Relaxed surfaces of TiSnNi (F-43m)

Miller indices refer to the conventional cell with roughly a = 5.9 Å. A slab's termination, or an adsorbate's site, needn't be the most stable one. Unless it was free, the lattice is the bulk crystal's, which may come from another functional.

A (110) slab (4 Ni, 4 Sn and 4 Ti atoms), relaxed in RPBE:
12
Lattice="4.2429 0 0 0 6.0003 0 0 0 21.0643" pbc="T T F"
Sn 0 3.101 7.13
Ti 0 0.051 7.53
Ni 2.121 1.49 7.492
Ti 2.121 2.942 9.388
Ni 0 4.48 9.439
Sn 2.121 5.937 9.546
Sn 0 2.937 11.518
Ni 2.121 1.48 11.625
Ti 0 5.942 11.676
Ti 2.121 3.051 13.535
Ni 0 4.491 13.572
Sn 2.121 0.101 13.935

A (110) slab with H added as an adsorbate (1 H, 8 Ni, 8 Sn and 8 Ti atoms), relaxed in RPBE with the first 12 atoms held:
25
Lattice="4.2429 6.0003 0 -4.2429 6.0003 0 0 0 21.0643" pbc="T T F"
Sn 0 3.101 5.88
Sn 0 9.101 5.88
Ni -2.121 7.491 6.242
Ni 2.121 7.491 6.242
Ti 0 0.051 6.28
Ti 0 6.051 6.28
Ti -2.121 8.943 8.138
Ti 2.121 8.943 8.138
Ni 0 4.48 8.189
Ni 0 10.48 8.189
Sn -2.121 5.937 8.296
Sn 2.121 5.937 8.296
Sn 0 2.946 10.227
Sn 0 8.927 10.305
Ti 0 5.964 10.415
Ni -2.136 7.468 10.383
Ni 2.137 7.469 10.383
Ti 0 11.922 10.441
Ti -2.035 3.008 12.33
Ti 2.033 3.008 12.332
Ni -0.001 4.417 12.367
Ni 0.002 10.458 12.35
Sn -2.104 6.021 12.631
Sn 2.107 6.021 12.631
H 0.038 3.092 13.304
